Relaxed crystal structures

Ca3SiO4(O2) (C2/c), relaxed in r2SCAN+rVV10:
{"group": "I2/a", "cell": {"a": 9.58, "b": 7.914, "c": 6.812, "beta": 89.12}, "sites": [["Ca", "4e", 0.25, 0.9244, 0], ["Ca", "8f", 0.0443, 0.2679, 0.282], ["Si", "4e", 0.25, 0.5455, 0], ["O", "8f", 0.2346, 0.4268, 0.1943], ["O", "8f", 0.1153, 0.6735, 0.9756], ["O", "8f", 0.0413, 0.0313, 0.0829]]}

Ca3SiO4(O2) (Pnma), no spin, relaxed in r2SCAN+rVV10:
{"group": "Pnma", "cell": {"a": 6.866, "b": 9.442, "c": 7.925}, "sites": [["Ca", "4c", 1.0111, 0.25, 0.9192], ["Ca", "8d", 0.2756, 0.0484, 0.2759], ["Si", "4c", 0.0064, 0.25, 0.5426], ["O", "8d", 0.9878, 0.1123, 0.6696], ["O", "4c", 0.219, 0.25, 0.449], ["O", "4c", 0.8384, 0.25, 0.3984], ["O", "8d", 0.0843, 0.0406, 0.0324]]}

Ca3GeO4(O2) (Pnma), relaxed in r2SCAN+rVV10:
{"group": "Pnma", "cell": {"a": 6.995, "b": 9.499, "c": 8.118}, "sites": [["Ca", "4c", 0.0102, 0.25, 0.924], ["Ca", "8d", 0.2741, 0.0483, 0.2739], ["Ge", "4c", 0.0052, 0.25, 0.5431], ["O", "8d", 0.9873, 0.1053, 0.6802], ["O", "4c", 0.2272, 0.25, 0.4414], ["O", "4c", 0.8261, 0.25, 0.3938], ["O", "8d", 0.0855, 0.0395, 0.029]]}

Ca3WO6 (P21/c), relaxed in r2SCAN+rVV10:
{"group": "P2_1/n", "cell": {"a": 5.506, "b": 5.798, "c": 7.957, "beta": 90.34}, "sites": [["W", "2a", 0, 0, 0], ["Ca", "2d", 0, 0, 0.5], ["Ca", "4e", 0.5163, 0.9407, 0.2434], ["O", "4e", 0.1161, 0.0544, 0.2255], ["O", "4e", 0.7146, 0.1748, 0.0505], ["O", "4e", 0.1663, 0.2764, 0.9283]]}

Ca3SiO4(O2) (P21), no spin, relaxed in r2SCAN+rVV10:
{"group": "P2_1", "cell": {"a": 7.823, "b": 5.788, "c": 6.644, "beta": 123.35}, "sites": [["Ca", "2a", 0.2154, 0.2539, 0.2904], ["Ca", "2a", 0.0862, 0.25, 0.7063], ["Ca", "2a", 0.6421, 0.2914, 0.9273], ["Si", "2a", 0.6353, 0.2393, 0.372], ["O", "2a", 0.5669, 0.2712, 0.5589], ["O", "2a", 0.4354, 0.2092, 0.0953], ["O", "2a", 0.7743, 0.4603, 0.3914], ["O", "2a", 0.7798, 0.0112, 0.4304], ["O", "2a", 0.0574, 0.0101, -0.0336], ["O", "2a", 0.9079, 1.0203, 0.0373]]}

SrCa3O2(O2)2 (P4/nmm), relaxed in r2SCAN+rVV10:
{"group": "P4/nmm", "origin": 2, "cell": {"a": 3.394, "c": 22.903}, "sites": [["Ca", "2c", 0.25, 0.25, 0.0522], ["Ca", "2c", 0.25, 0.25, 0.8456], ["Ca", "2c", 0.25, 0.25, 0.5698], ["Sr", "2c", 0.25, 0.25, 0.2833], ["O", "2c", 0.25, 0.25, 0.9481], ["O", "2c", 0.25, 0.25, 0.1558], ["O", "2c", 0.25, 0.25, 0.7462], ["O", "2c", 0.25, 0.25, 0.6813], ["O", "2c", 0.25, 0.25, 0.3974], ["O", "2c", 0.25, 0.25, 0.4625]]}

Ca3OBr6 (P-3), relaxed in r2SCAN+rVV10:
{"group": "P-3", "cell": {"a": 7.15, "c": 13.502}, "sites": [["Ca", "6g", 0.6477, 0.6723, 0.2363], ["O", "2d", "1/3", "2/3", 0.2864], ["Br", "2d", "1/3", "2/3", 0.426], ["Br", "2d", "1/3", "2/3", 0.6454], ["Br", "2c", 0, 0, 0.3555], ["Br", "6g", 0.9817, 0.6623, 0.1177]]}

Ca6(BrO)2(O2)5 (P-1), relaxed in r2SCAN+rVV10:
{"group": "P-1", "cell": {"a": 3.814, "b": 3.644, "c": 23.401, "alpha": 88.65, "beta": 87.75, "gamma": 118.15}, "sites": [["Ca", "2i", 0.2312, 0.7133, 0.0656], ["Ca", "2i", 0.6904, 0.7079, 0.1968], ["Ca", "2i", 0.1442, 0.1309, 0.329], ["O", "2i", 0.8928, 0.0515, 0.0233], ["O", "2i", 0.5699, 0.3751, 0.108], ["O", "2i", 0.3518, 0.0459, 0.1544], ["O", "2i", 0.0292, 0.3696, 0.2393], ["O", "2i", 0.8132, 0.4739, 0.2855], ["O", "2i", 0.4855, 0.7947, 0.3692], ["Br", "2i", 0.3533, 0.5699, 0.4429]]}

Ca3TeO6 (P21/c), relaxed in r2SCAN+rVV10:
{"group": "P2_1/n", "cell": {"a": 5.542, "b": 5.79, "c": 7.984, "beta": 90.31}, "sites": [["Te", "2a", 0, 0, 0], ["Ca", "2d", 0, 0, 0.5], ["Ca", "4e", 0.5163, 0.9443, 0.2455], ["O", "4e", 0.1134, 0.0534, 0.2252], ["O", "4e", 0.7179, 0.1783, 0.0499], ["O", "4e", 0.1697, 0.275, 0.9306]]}

Ca3TeO6 (R3), relaxed in r2SCAN:
{"group": "R3", "cell": {"a": 5.676, "c": 14.33}, "sites": [["Te", "3a", 0, 0, 0], ["Ca", "3a", 0, 0, 0.2826], ["Ca", "3a", 0, 0, 0.5081], ["Ca", "3a", 0, 0, 0.7796], ["O", "9b", 0.0566, 0.3109, 0.0715], ["O", "9b", 0.2859, 0.2485, 0.9171]]}

Ca3TeO6 (P-31c), relaxed in r2SCAN:
{"group": "P-31c", "cell": {"a": 5.713, "c": 10.144}, "sites": [["Te", "2c", "1/3", "2/3", 0.25], ["Ca", "2a", 0, 0, 0.25], ["Ca", "4f", "1/3", "2/3", 0.5537], ["O", "12i", 0.3248, 0.3904, 0.1371]]}

Ca3TeO6 (Ia-3), no spin, relaxed in r2SCAN+rVV10:
{"group": "Ia-3", "cell": {"a": 10.335}, "sites": [["Te", "8b", 0.25, 0.25, 0.25], ["Ca", "24d", 0.9626, 0, 0.25], ["O", "48e", 0.3725, 0.1776, 0.3732]]}

Ca3TeO6 (Pna21), no spin, relaxed in r2SCAN+rVV10:
{"group": "Pna2_1", "cell": {"a": 11.29, "b": 8.786, "c": 5.535}, "sites": [["Te", "4a", 0.1296, 0.2366, 0], ["Ca", "4a", 0.3807, 0.3284, 0.5075], ["Ca", "4a", 0.1146, 0.4654, 0.4851], ["Ca", "4a", 0.3577, 0.5344, 0.0027], ["O", "4a", 0.2078, 0.0565, 0.1206], ["O", "4a", 0.0348, 0.2432, 0.2892], ["O", "4a", 0.2308, 0.2318, 0.7195], ["O", "4a", 0.048, 0.4063, 0.8652], ["O", "4a", 0.2408, 0.3606, 0.1804], ["O", "4a", 0.0211, 0.0963, 0.8347]]}
